Crystal record: CsTlBr2 (P-3m1)

The formula and the starting structure were drawn at random, so another structure may well be more stable.

The geometry is from PBE (VASP, 450 eV cutoff) under symmetry constraints. Single-point runs followed with G0W0@PBE (ABINIT). Values from the machine-learned potential PET-MAD-S 1.6 and SCAN (GPAW) follow a separate relaxation.

Computing times, on virtual CPUs of a shared server
Method | k-points | One run
PBE (VASP) | 7×7×3 | not given
SCAN (GPAW) | 7×7×3 | 1.7 min on 2 CPUs
PBE0@PBE (GPAW) | 4×4×2 | 53 s on 2 CPUs
G0W0@PBE (ABINIT) | 3×3×2 | not given
PET-MAD-S 1.6 | n/a | under 1 s on 1 CPU
One run is the wall time to compute the 4-atom cell from scratch, at fixed geometry with those k-points, plus any analysis of its bands, orbitals and charges, which differs between methods.

The G0W0@PBE gap is rough, as its k-mesh is coarse. Spin-orbit coupling is left out of the properties listed below, though the crystal holds Tl. The formation energy's elemental references include the Br2 molecule.

Property | Method and value
Band gap (eV) | PBE gives 3.14, G0W0@PBE gives 4.90, SCAN gives 3.45
Formation energy (eV/atom) | PBE gives −1.383, PET-MAD-S 1.6 gives −1.581
Volume per atom (Å³) | PBE gives 44.30, PET-MAD-S 1.6 gives 42.54, SCAN gives 42.04
Bulk modulus (GPa) | PBE gives 13, PET-MAD-S 1.6 gives 15
Harmonic-mean electron mass (m_e) | PBE gives 0.418, SCAN gives 0.416
Harmonic-mean hole mass (m_e) | PBE gives 1.66, SCAN gives 1.57
Long-wavelength refractive index | PBE gives 1.81

In PBE the gap is indirect; the valence edge is mainly Br p; the conduction edge is mainly Tl p.

At 0 K, PBE finds a vibration that is very soft or unstable, though PBEsol in the program GPAW finds no imaginary vibration at the zone centre.

The crystal is trigonal (P-3m1). Its primitive cell in extended XYZ format, in Å:
4
Lattice="4.8917 0 0 -2.4458 4.2363 0 0 0 8.5515" pbc="T T T"
Br 2.446 1.412 2.316
Br 0 2.824 6.236
Cs 0 0 0
Tl 0 0 4.276

Cs has 6 Br at 3.65 Å; Tl has 6 Br at 3.44 Å.